Relaxed structures from a DFT study of these cases:
- an O vacancy near the interface of amorphous Al2O3 on amorphous InGa3Zn2O8
- an O vacancy with added Cl near the interface of amorphous Al2O3 on amorphous InGa3Zn2O8

They can include metastable forms and reference structures, such as a clean host or a free molecule. Learned potentials proposed many of the starting structures, and made any amorphous part.

A periodic cell (Al52ClGa30In10O157Zn20, net moment 1 μB), relaxed in r2SCAN:
270
Lattice="11 0 0 0 11 0 0 0 25.3497" pbc="T T T"
Ga 8.356 3.914 0.227
O 7.865 9.383 0.204
O 0.278 9.9 0.274
In 2.502 3.896 0.447
Zn 7.573 0.341 0.728
Zn 3.608 0.662 0.692
O 5.581 7.185 0.683
Ga 9.577 9.089 0.92
Ga 5.53 5.231 0.964
Ga 3.436 7.338 1.003
O 8.942 5.47 1.143
O 5.785 3.197 1.202
O 3.673 5.463 1.157
O 1.51 7.723 1.191
In 10.981 6.188 1.265
O 8.971 2.821 1.596
O 2.988 2.274 1.67
Zn 10.912 2.852 1.701
O 3.288 10.074 1.714
O 0.353 0.973 1.764
Zn 1.431 9.697 1.901
O 8.969 10.555 2.119
O 6.256 0.353 2.179
O 0.793 4.442 2.305
O 9.846 7.797 2.314
Ga 6.02 2.099 2.618
O 5.994 5.513 2.797
Zn 8.28 6.404 2.751
O 3.92 7.798 2.784
O 7.232 8.001 3.063
Ga 10.268 0.366 3.161
Zn 8.696 3.676 3.268
Ga 5.609 7.284 3.363
Ga 3.838 9.838 3.442
Ga 2.806 1.998 3.453
In 7.269 10.011 3.47
O 0.357 9.815 3.587
O 0.909 6.697 3.833
O 4.625 2.545 3.856
O 7.267 2.477 3.922
Zn 4.75 4.584 3.902
Ga 10.676 8.059 3.958
O 2.855 0.324 4.117
Ga 1.243 4.792 4.068
O 9.984 1.877 4.242
O 8.717 5.251 4.288
Zn 2.75 7.12 4.307
O 5.402 9.724 4.391
O 1.731 2.931 4.569
O 3.077 5.206 4.669
O 8.664 10.69 4.904
O 2.927 8.889 5.029
Zn 1.58 10.327 5.105
Ga 8.288 1.531 5.185
O 5.159 7.191 5.184
Ga 5.456 2.457 5.557
O 5.882 4.262 5.618
O 10.008 7.993 5.637
Zn 10.7 2.875 5.829
O 0.49 4.684 5.812
O 6.615 1.123 6.046
Ga 4.589 8.817 5.974
In 7.808 4.985 6.19
Zn 4.791 5.831 6.437
O 8.73 2.863 6.485
In 2.413 3.868 6.532
Zn 10.719 6.312 6.583
O 4.016 2.424 6.73
In 9.117 9.589 6.692
O 0.519 10.293 6.664
O 4.503 10.422 6.98
O 7.078 9.158 7.194
Ga 6.287 10.804 7.32
O 0.936 2.402 7.393
O 1.322 7.047 7.425
O 9.17 5.728 7.499
Zn 1.593 0.562 7.659
O 6.308 5.977 7.678
Ga 0.825 8.733 7.734
O 3.614 5.079 7.767
O 4.202 8.012 7.786
O 8.837 0.265 8.092
Ga 4.435 1.917 8.441
In 8.025 2.235 8.468
O 10.104 8.849 8.489
O 6.119 1.152 8.653
Zn 2.846 6.699 8.676
Ga 3.849 9.753 8.663
In 6.19 7.804 8.769
O 2.008 9.554 8.83
O 3.14 0.739 8.895
Ga 5.462 4.819 8.984
Ga 0.336 2.699 9.14
O 7.13 3.987 9.184
Zn 8.763 5.149 9.273
O 9.643 3.228 9.54
O 5.461 9.647 9.621
O 4.506 3.281 9.673
O 1.552 3.945 9.745
O 0.196 0.902 9.798
Ga 9.564 10.919 9.793
Ga 9.529 7.887 9.939
O 4.862 6.265 10.017
O 7.792 7.306 10.001
Zn 1.843 0.023 10.299
O 10.069 6.211 10.427
Zn 6.318 0.182 10.454
O 8.191 0.989 10.613
O 2.046 6.984 10.559
Ga 3.024 3.367 10.725
O 9.805 9.469 11.011
In 0.795 5.389 11.186
O 2.921 9.813 11.281
O 2.474 1.778 11.507
In 9.19 2.613 11.621
Zn 7.81 6.346 11.771
Ga 4.399 6.369 11.795
Ga 2.139 8.303 11.856
O 5.33 0.806 11.998
O 3.217 4.761 11.973
O 0.064 3.503 12.115
O 8.285 4.486 12.181
Zn 3.592 0.19 12.446
O 6.047 7.002 12.428
Ga 1.044 1.615 12.725
O 10.273 1.119 12.878
Ga 9.861 9.145 12.861
O 3.44 7.496 12.96
O 8.464 7.915 13.011
O 0.621 8.367 13.023
Cl 5.64 3.663 13.098
O 0.668 5.686 13.313
Ga 6.367 1.26 13.383
O 1.928 0.115 13.494
Ga 6.731 8.355 13.551
O 7.992 2.14 13.714
Zn 3.364 3.88 13.679
Al 0.234 4.097 13.872
Al 8.035 4.061 13.853
O 6.668 10.245 13.909
O 1.551 2.853 14.012
Al 0.71 7.106 14.3
O 9.714 10.049 14.466
Ga 9.516 0.955 14.64
O 9.634 4.002 14.62
O 7.517 5.552 14.756
Al 3.729 7.517 14.772
O 4.173 5.722 14.982
O 5.778 7.652 15.065
O 3.395 9.321 15.092
Al 2.03 10.508 15.119
O 5.606 1.377 15.157
O 2.092 6.875 15.319
O 10.33 7.32 15.347
Al 5.862 5.785 15.541
O 3.307 3.46 15.62
Al 6.56 10.902 15.559
Al 8.763 6.533 15.725
O 0.882 4.327 15.847
O 10.658 1.947 15.885
Al 1.563 2.541 15.859
Al 2.585 5.211 15.909
O 8.189 0.387 16.03
O 2.372 0.973 16.048
Al 9.963 9.032 15.979
O 0.711 9.698 16.04
O 8.255 8.246 16.092
Al 4.843 2.704 16.156
Al 9.922 3.608 16.41
O 5.906 4.112 16.365
O 5.758 9.786 16.581
Al 4.085 9.357 16.74
Al 6.582 8.183 16.766
O 9.07 5.218 16.907
O 8.209 2.91 16.968
O 6.736 6.352 17.127
O 4.144 7.657 17.059
Al 7.392 4.463 17.319
Al 8.1 1.277 17.562
O 4.429 1.964 17.666
O 2.67 5.34 17.65
O 2.965 10.217 17.662
O 1.667 2.605 17.793
Al 1.213 9.66 17.769
Al 2.798 1.044 17.928
O 10.269 9.158 18.095
O 10.449 3.508 18.207
Al 2.955 7.016 18.189
O 1.489 7.995 18.24
O 6.646 0.623 18.315
Al 1.309 4.372 18.395
O 6.926 8.513 18.482
O 1.004 0.249 18.589
O 9.491 0.881 18.552
Al 0.056 1.843 18.564
O 0.224 5.763 18.587
Al 7.345 6.824 18.949
Al 9.567 5.09 18.96
Al 10.851 7.464 18.963
O 7.608 4.811 19.053
O 9.094 6.891 19.081
Al 5.248 1.567 19.221
Al 6.474 10.049 19.402
Al 9.569 10.282 19.359
O 4.81 9.362 19.648
O 3.509 0.957 19.673
O 3.545 6.823 19.815
O 6.086 2.916 20.129
O 1.977 4.276 20.107
O 6.041 6.436 20.089
O 8.07 10.099 20.217
O 0.592 1.927 20.27
Al 1.093 0.174 20.494
Al 6.228 4.701 20.539
O 5.825 0.468 20.613
Al 5.004 7.845 20.649
O 2.2 9.763 20.59
O 9.885 4.718 20.675
O 0.29 7.512 20.682
Al 3.879 10.482 20.683
O 10.55 10.341 20.783
Al 3.04 5.518 20.864
Al 1.405 3.054 21.283
O 4.462 4.591 21.386
Al 6.677 1.813 21.498
Al 1.828 8.175 21.549
Al 0.139 5.848 21.558
O 6.368 8.608 21.572
O 3.691 8.24 21.894
Al 7.717 9.594 21.891
O 8.354 2.359 21.97
O 7.279 4.89 22.028
O 1.895 6.275 21.962
Al 8.967 4.23 22.151
O 1.111 0.422 22.286
O 2.779 2.461 22.274
O 0.497 4.006 22.414
O 4.018 10.954 22.481
Al 10.725 10.195 22.609
Al 4.223 3.402 22.68
O 9.196 9.07 22.72
O 7.199 0.126 22.836
O 5.715 2.469 22.845
O 9.85 6.047 22.765
O 0.914 8.847 23.042
Al 2.583 0.833 23.064
Al 6.651 5.776 23.443
O 5.077 6.396 23.366
Al 8.546 1.391 23.474
Al 4.289 7.915 23.495
Al 5.472 10.818 23.532
Al 9.318 7.485 23.558
O 10.037 0.491 23.878
O 9.322 3.764 23.942
O 7.646 7.124 24.04
Al 0.086 3.973 24.093
O 5.466 9.151 24.13
O 4.105 3.502 24.435
O 2.958 8.014 24.638
O 2.163 0.551 24.712
Al 5.759 2.607 24.776
O 6.688 4.59 24.821
Al 1.13 8.39 24.788
O 5.169 0.877 24.901
O 7.579 1.925 24.867
O 0.964 5.179 25.005
O 10.343 7.707 24.987
O 0.565 2.597 25.089
Al 6.65 8.208 25.073
Al 0.454 0.753 25.247

A periodic cell (Al52ClGa30In10O157Zn20, charge +1), relaxed in r2SCAN:
270
Lattice="11 0 0 0 11 0 0 0 25.3497" pbc="T T T"
Ga 8.355 3.899 0.229
O 7.859 9.377 0.221
O 0.276 9.899 0.283
In 2.51 3.894 0.437
Zn 7.553 0.33 0.719
Zn 3.608 0.666 0.686
O 5.594 7.188 0.719
Ga 9.576 9.087 0.923
Ga 5.535 5.231 0.962
Ga 3.431 7.331 1.008
O 5.79 3.193 1.207
O 3.677 5.458 1.169
O 8.936 5.455 1.163
O 1.506 7.717 1.2
In 10.971 6.184 1.254
O 8.97 2.813 1.611
O 2.987 2.279 1.674
Zn 10.914 2.861 1.692
O 3.285 10.093 1.732
O 0.358 0.982 1.761
Zn 1.435 9.688 1.899
O 8.966 10.549 2.135
O 6.257 0.35 2.188
O 0.773 4.453 2.324
O 9.845 7.791 2.322
Ga 6.021 2.096 2.619
O 5.995 5.505 2.804
Zn 8.281 6.405 2.759
O 3.913 7.805 2.789
Ga 10.278 0.369 3.143
O 7.237 7.992 3.107
Zn 8.671 3.692 3.258
Ga 5.603 7.279 3.348
Ga 2.802 1.999 3.452
Ga 3.837 9.852 3.454
In 7.267 10.006 3.47
O 0.356 9.817 3.587
O 4.625 2.545 3.859
O 7.261 2.471 3.939
Zn 4.741 4.58 3.891
O 0.914 6.704 3.874
Ga 10.678 8.063 3.961
O 2.853 0.335 4.139
Ga 1.24 4.801 4.077
O 9.992 1.843 4.264
O 8.716 5.245 4.303
Zn 2.76 7.125 4.316
O 5.399 9.745 4.406
O 1.73 2.932 4.576
O 3.079 5.201 4.681
O 8.628 10.678 4.935
O 2.92 8.899 5.039
Zn 1.569 10.333 5.105
Ga 8.294 1.525 5.191
O 5.14 7.201 5.177
Ga 5.469 2.462 5.549
O 5.886 4.268 5.621
O 10.008 7.995 5.642
Zn 10.713 2.867 5.82
O 0.498 4.677 5.828
Ga 4.581 8.825 5.975
O 6.627 1.147 6.085
In 7.805 4.98 6.198
Zn 4.785 5.836 6.425
O 8.746 2.856 6.492
In 2.422 3.858 6.524
Zn 10.717 6.309 6.577
O 4.032 2.433 6.731
In 9.111 9.582 6.695
O 0.5 10.295 6.657
O 4.504 10.425 6.989
O 7.08 9.162 7.218
Ga 6.285 10.804 7.325
O 0.945 2.394 7.399
O 1.317 7.05 7.423
O 9.168 5.727 7.497
Zn 1.574 0.543 7.683
O 6.297 5.989 7.673
Ga 0.818 8.734 7.722
O 3.611 5.08 7.76
O 4.193 8.019 7.797
O 8.842 0.261 8.098
Ga 4.441 1.917 8.438
In 8.025 2.224 8.462
O 10.101 8.846 8.483
O 6.12 1.149 8.666
Zn 2.84 6.699 8.67
Ga 3.844 9.759 8.671
In 6.178 7.804 8.777
O 1.995 9.587 8.802
O 3.145 0.748 8.896
Ga 5.452 4.822 8.967
Ga 0.335 2.703 9.139
O 7.124 3.982 9.133
Zn 8.759 5.145 9.271
O 9.638 3.218 9.537
O 5.459 9.648 9.628
O 4.503 3.286 9.665
O 1.55 3.946 9.741
O 0.2 0.899 9.779
Ga 9.569 10.922 9.793
Ga 9.526 7.884 9.932
O 4.863 6.261 10.014
O 7.791 7.298 9.99
Zn 1.854 0.047 10.309
O 10.072 6.209 10.409
Zn 6.314 0.184 10.458
O 2.031 6.988 10.541
O 8.196 0.989 10.609
Ga 3.024 3.368 10.724
O 9.8 9.471 10.997
In 0.793 5.389 11.187
O 2.924 9.808 11.258
O 2.469 1.774 11.49
In 9.196 2.608 11.631
Ga 4.407 6.367 11.794
Zn 7.81 6.351 11.772
Ga 2.14 8.299 11.845
O 5.327 0.804 11.996
O 3.214 4.765 11.962
O 0.065 3.505 12.11
O 8.283 4.486 12.158
Zn 3.598 0.172 12.448
O 6.05 7.012 12.415
Ga 1.054 1.618 12.729
O 10.283 1.111 12.86
O 3.44 7.496 12.945
Ga 9.864 9.149 12.854
O 8.463 7.926 12.986
O 0.619 8.367 13.002
Cl 5.642 3.662 13.072
O 0.663 5.692 13.299
Ga 6.364 1.261 13.382
O 1.935 0.11 13.481
Ga 6.736 8.36 13.552
O 7.996 2.141 13.678
Zn 3.381 3.908 13.684
Al 8.035 4.071 13.837
Al 0.242 4.103 13.878
O 6.67 10.25 13.901
O 1.567 2.86 13.997
Al 0.706 7.11 14.29
O 9.717 10.052 14.454
Ga 9.522 0.955 14.632
O 9.63 3.999 14.603
O 7.517 5.563 14.732
Al 3.73 7.521 14.765
O 4.173 5.721 14.96
O 5.61 1.382 15.148
O 5.775 7.654 15.052
O 3.399 9.325 15.076
Al 2.034 10.51 15.115
O 2.093 6.877 15.302
O 10.325 7.325 15.332
Al 5.864 5.787 15.53
O 3.31 3.466 15.617
Al 6.563 10.905 15.556
Al 8.759 6.537 15.72
Al 1.57 2.546 15.85
O 0.882 4.333 15.817
O 10.661 1.951 15.86
Al 2.582 5.216 15.903
O 8.193 0.394 16.017
O 2.377 0.977 16.035
Al 9.964 9.035 15.977
O 0.713 9.7 16.029
O 8.251 8.254 16.074
Al 4.845 2.708 16.153
O 5.911 4.116 16.348
Al 9.917 3.606 16.4
O 5.758 9.787 16.572
Al 4.086 9.357 16.729
Al 6.584 8.185 16.76
O 9.07 5.217 16.891
O 8.209 2.909 16.957
O 4.138 7.654 17.04
O 6.742 6.355 17.11
Al 7.394 4.463 17.312
Al 8.104 1.278 17.556
O 2.666 5.343 17.642
O 2.965 10.218 17.649
O 4.432 1.967 17.66
O 1.667 2.608 17.782
Al 1.213 9.662 17.761
Al 2.8 1.046 17.923
O 10.267 9.16 18.081
O 10.449 3.506 18.195
Al 2.956 7.018 18.184
O 1.489 7.997 18.232
O 6.648 0.623 18.305
Al 1.315 4.371 18.4
O 9.493 0.88 18.545
O 6.927 8.514 18.474
O 1.009 0.25 18.583
Al 0.058 1.844 18.564
O 0.227 5.759 18.587
Al 7.348 6.825 18.945
O 7.61 4.814 19.044
Al 9.569 5.088 18.957
Al 10.854 7.463 18.957
O 9.098 6.891 19.069
Al 5.25 1.571 19.217
Al 6.476 10.053 19.393
Al 9.568 10.28 19.354
O 4.816 9.364 19.649
O 3.513 0.959 19.667
O 3.547 6.823 19.808
O 6.085 2.921 20.128
O 1.986 4.273 20.106
O 6.045 6.439 20.086
O 8.07 10.092 20.214
O 0.597 1.927 20.266
Al 1.096 0.172 20.491
Al 6.23 4.705 20.54
O 5.831 0.472 20.609
Al 5.006 7.846 20.648
O 2.207 9.763 20.592
O 9.883 4.72 20.673
O 0.291 7.515 20.677
Al 3.885 10.487 20.68
O 10.552 10.338 20.777
Al 3.043 5.521 20.863
Al 1.408 3.053 21.283
O 4.466 4.601 21.395
Al 6.678 1.819 21.496
Al 1.829 8.174 21.547
Al 0.138 5.85 21.553
O 6.365 8.601 21.586
O 3.691 8.226 21.897
Al 7.716 9.589 21.889
O 8.356 2.358 21.975
O 7.281 4.891 22.03
O 1.892 6.273 21.959
Al 8.97 4.23 22.152
O 1.11 0.42 22.284
O 2.781 2.461 22.276
O 0.495 4.002 22.412
O 4.021 10.951 22.481
Al 10.726 10.192 22.604
Al 4.226 3.402 22.68
O 9.197 9.069 22.721
O 7.201 0.12 22.841
O 5.717 2.468 22.847
O 9.854 6.047 22.766
O 0.914 8.844 23.045
Al 2.584 0.83 23.06
Al 6.654 5.774 23.448
O 5.079 6.394 23.41
Al 8.545 1.381 23.472
Al 4.287 7.913 23.499
Al 5.474 10.812 23.532
Al 9.319 7.485 23.556
O 10.04 0.487 23.882
O 9.323 3.771 23.95
O 7.651 7.12 24.049
Al 0.087 3.974 24.09
O 5.462 9.148 24.142
O 4.11 3.497 24.438
O 2.957 8.015 24.648
O 2.164 0.55 24.71
Al 5.764 2.605 24.775
O 6.69 4.585 24.827
Al 1.129 8.389 24.789
O 5.18 0.871 24.908
O 7.587 1.924 24.872
O 0.968 5.176 25.01
O 10.339 7.705 24.992
O 0.568 2.6 25.091
Al 6.647 8.201 25.076
Al 0.454 0.753 25.241

A periodic cell (Al52ClGa30In10O157Zn20, charge +1), relaxed in HSE06:
270
Lattice="11 0 0 0 11 0 0 0 25.3497" pbc="T T T"
Ga 8.362 3.937 0.22
O 7.86 9.367 0.214
O 0.272 9.899 0.276
In 2.529 3.894 0.405
Zn 7.524 0.308 0.702
Zn 3.593 0.674 0.677
O 5.591 7.19 0.669
Ga 5.538 5.242 0.946
Ga 9.575 9.085 0.918
Ga 3.443 7.33 0.981
O 3.681 5.461 1.121
O 8.938 5.49 1.14
O 5.795 3.193 1.196
In 10.97 6.191 1.235
O 1.512 7.712 1.173
O 8.979 2.857 1.592
O 0.34 0.994 1.733
O 2.969 2.299 1.67
Zn 10.925 2.879 1.652
O 3.275 10.117 1.75
Zn 1.433 9.678 1.885
O 8.964 10.54 2.138
O 6.268 0.36 2.2
O 0.73 4.481 2.336
O 9.86 7.799 2.316
Ga 6.034 2.106 2.615
O 5.979 5.526 2.782
Zn 8.286 6.418 2.755
O 3.925 7.808 2.755
Ga 10.277 0.384 3.116
O 7.231 8.003 3.091
Zn 8.672 3.684 3.261
Ga 5.602 7.295 3.348
Ga 2.812 2.018 3.452
Ga 3.84 9.88 3.46
In 7.271 10.006 3.468
O 0.354 9.835 3.578
O 4.636 2.559 3.849
O 7.267 2.468 3.937
Zn 4.751 4.596 3.897
O 0.916 6.731 3.888
Ga 10.679 8.083 3.958
O 2.863 0.361 4.148
Ga 1.236 4.822 4.071
O 9.983 1.823 4.272
O 8.687 5.246 4.296
Zn 2.771 7.134 4.275
O 5.406 9.726 4.391
O 1.737 2.954 4.567
O 3.075 5.212 4.659
O 2.932 8.909 5.009
O 8.587 10.672 4.96
Zn 1.573 10.33 5.092
Ga 8.283 1.519 5.197
O 5.128 7.194 5.168
Ga 5.456 2.471 5.549
O 5.887 4.272 5.623
O 9.999 8.025 5.633
Zn 10.699 2.882 5.825
O 0.492 4.688 5.812
Ga 4.579 8.819 5.962
O 6.609 1.16 6.086
In 7.799 4.966 6.186
Zn 4.783 5.843 6.447
O 8.733 2.848 6.496
In 2.412 3.871 6.504
Zn 10.708 6.327 6.567
O 4.026 2.452 6.729
In 9.09 9.579 6.706
O 0.537 10.304 6.671
O 4.506 10.416 6.974
O 7.075 9.173 7.241
Ga 6.276 10.812 7.322
O 0.94 2.433 7.41
O 1.278 7.075 7.449
O 9.153 5.716 7.471
Zn 1.548 0.58 7.7
O 3.568 5.089 7.743
O 6.285 5.982 7.695
O 4.195 8.015 7.782
Ga 0.812 8.762 7.751
O 8.838 0.267 8.105
Ga 4.432 1.924 8.431
In 8.028 2.221 8.477
O 10.087 8.865 8.492
Ga 3.844 9.754 8.646
O 6.111 1.153 8.664
Zn 2.808 6.696 8.668
In 6.164 7.806 8.785
O 2.012 9.559 8.842
O 3.142 0.745 8.876
Ga 5.467 4.824 8.999
O 7.129 3.974 9.138
Ga 0.337 2.714 9.155
Zn 8.766 5.145 9.251
O 9.64 3.213 9.549
O 5.443 9.652 9.619
O 0.216 0.891 9.745
O 4.482 3.296 9.651
O 1.539 3.948 9.787
Ga 9.575 10.933 9.797
Ga 9.504 7.899 9.938
O 4.873 6.258 10.035
O 7.777 7.305 9.993
Zn 1.88 0.046 10.313
O 10.06 6.225 10.402
Zn 6.298 0.196 10.461
O 8.209 1.002 10.612
O 2.029 6.961 10.577
Ga 3.024 3.373 10.744
O 9.785 9.478 11.007
In 0.757 5.394 11.201
O 2.899 9.801 11.309
O 2.463 1.772 11.501
In 9.199 2.614 11.648
Ga 4.408 6.362 11.814
Zn 7.797 6.355 11.787
Ga 2.14 8.279 11.871
O 5.345 0.793 12.029
O 3.265 4.748 11.984
O 0.05 3.521 12.127
O 8.274 4.478 12.178
O 6.042 7.015 12.44
Zn 3.609 0.154 12.473
Ga 1.073 1.61 12.765
O 10.3 1.128 12.876
Ga 9.86 9.138 12.863
O 3.439 7.482 12.972
O 8.451 7.934 12.995
O 0.608 8.351 13.012
Cl 5.665 3.644 13.131
O 0.667 5.686 13.311
Ga 6.376 1.244 13.42
O 1.954 0.121 13.525
Ga 6.731 8.355 13.579
O 8.008 2.127 13.695
Zn 3.397 3.919 13.714
Al 0.239 4.1 13.889
Al 8.037 4.064 13.856
O 6.664 10.243 13.939
O 1.572 2.873 14.01
Al 0.703 7.1 14.304
O 9.718 10.053 14.457
Ga 9.523 0.958 14.641
O 9.632 4.003 14.62
O 7.52 5.553 14.759
Al 3.724 7.51 14.798
O 4.173 5.713 14.986
O 5.783 7.643 15.078
O 3.402 9.315 15.098
O 5.617 1.375 15.179
Al 2.044 10.507 15.151
O 2.086 6.862 15.316
O 10.317 7.32 15.337
O 3.311 3.463 15.641
Al 5.865 5.782 15.552
Al 6.563 10.898 15.595
Al 8.755 6.532 15.745
O 0.882 4.329 15.835
O 10.662 1.955 15.864
Al 1.568 2.55 15.865
Al 2.578 5.208 15.924
O 8.196 0.393 16.03
Al 9.965 9.031 15.972
O 0.708 9.694 16.039
O 2.372 0.983 16.057
O 8.259 8.251 16.094
Al 4.846 2.705 16.176
Al 9.921 3.602 16.413
O 5.911 4.113 16.375
O 5.758 9.769 16.594
Al 6.595 8.178 16.779
Al 4.087 9.342 16.753
O 9.075 5.212 16.91
O 8.215 2.908 16.972
O 4.118 7.636 17.039
O 6.753 6.35 17.124
Al 7.4 4.459 17.322
Al 8.104 1.275 17.568
O 2.949 10.212 17.64
O 4.431 1.957 17.676
O 2.655 5.336 17.658
O 1.665 2.605 17.796
Al 1.203 9.655 17.771
Al 2.799 1.04 17.931
O 10.273 9.156 18.093
O 10.456 3.508 18.206
Al 2.941 7.01 18.19
O 1.483 7.993 18.246
O 6.652 0.613 18.314
Al 1.304 4.366 18.409
O 9.504 0.885 18.543
O 6.921 8.494 18.497
O 1.006 0.245 18.59
Al 0.065 1.844 18.568
O 0.225 5.758 18.602
Al 9.57 5.088 18.963
Al 7.349 6.809 18.96
Al 10.849 7.46 18.97
O 7.608 4.809 19.054
O 9.097 6.884 19.078
Al 5.255 1.548 19.222
Al 9.584 10.29 19.35
Al 6.475 10.024 19.434
O 4.791 9.36 19.62
O 3.513 0.941 19.67
O 3.554 6.813 19.806
O 6.087 2.905 20.134
O 1.985 4.274 20.111
O 6.045 6.426 20.101
O 8.09 10.112 20.204
O 0.604 1.925 20.268
Al 1.098 0.172 20.491
Al 6.229 4.69 20.544
O 5.833 0.457 20.614
Al 5.002 7.844 20.624
O 2.195 9.757 20.593
O 9.883 4.716 20.678
O 0.287 7.508 20.686
Al 3.873 10.466 20.677
O 10.556 10.341 20.778
Al 3.049 5.516 20.863
Al 1.414 3.051 21.281
O 4.465 4.584 21.393
Al 6.689 1.804 21.493
Al 1.824 8.17 21.543
O 6.371 8.655 21.5
Al 0.144 5.841 21.55
O 3.696 8.241 21.877
Al 7.73 9.606 21.872
O 8.358 2.36 21.973
O 7.28 4.881 22.031
O 1.9 6.278 21.952
Al 8.968 4.228 22.149
O 1.109 0.418 22.281
O 2.78 2.454 22.275
O 0.506 4.009 22.405
O 4.016 10.951 22.473
Al 10.728 10.193 22.598
Al 4.235 3.377 22.667
O 9.198 9.072 22.71
O 7.21 0.128 22.827
O 5.719 2.44 22.844
O 9.865 6.041 22.767
O 0.912 8.844 23.039
Al 2.581 0.824 23.052
Al 6.654 5.778 23.435
O 5.092 6.419 23.362
Al 8.549 1.392 23.47
Al 9.329 7.487 23.541
Al 4.291 7.929 23.479
Al 5.478 10.83 23.507
O 10.039 0.489 23.872
O 9.326 3.767 23.943
O 7.655 7.128 24.013
Al 0.089 3.974 24.078
O 5.483 9.158 24.097
O 4.122 3.486 24.421
O 2.967 8.034 24.634
O 2.159 0.546 24.699
Al 5.772 2.591 24.772
O 6.694 4.601 24.822
Al 1.13 8.396 24.78
O 5.181 0.86 24.905
O 7.584 1.913 24.867
O 0.97 5.155 25.017
O 10.342 7.711 24.981
Al 6.651 8.202 25.041
O 0.575 2.596 25.065
Al 0.45 0.753 25.223
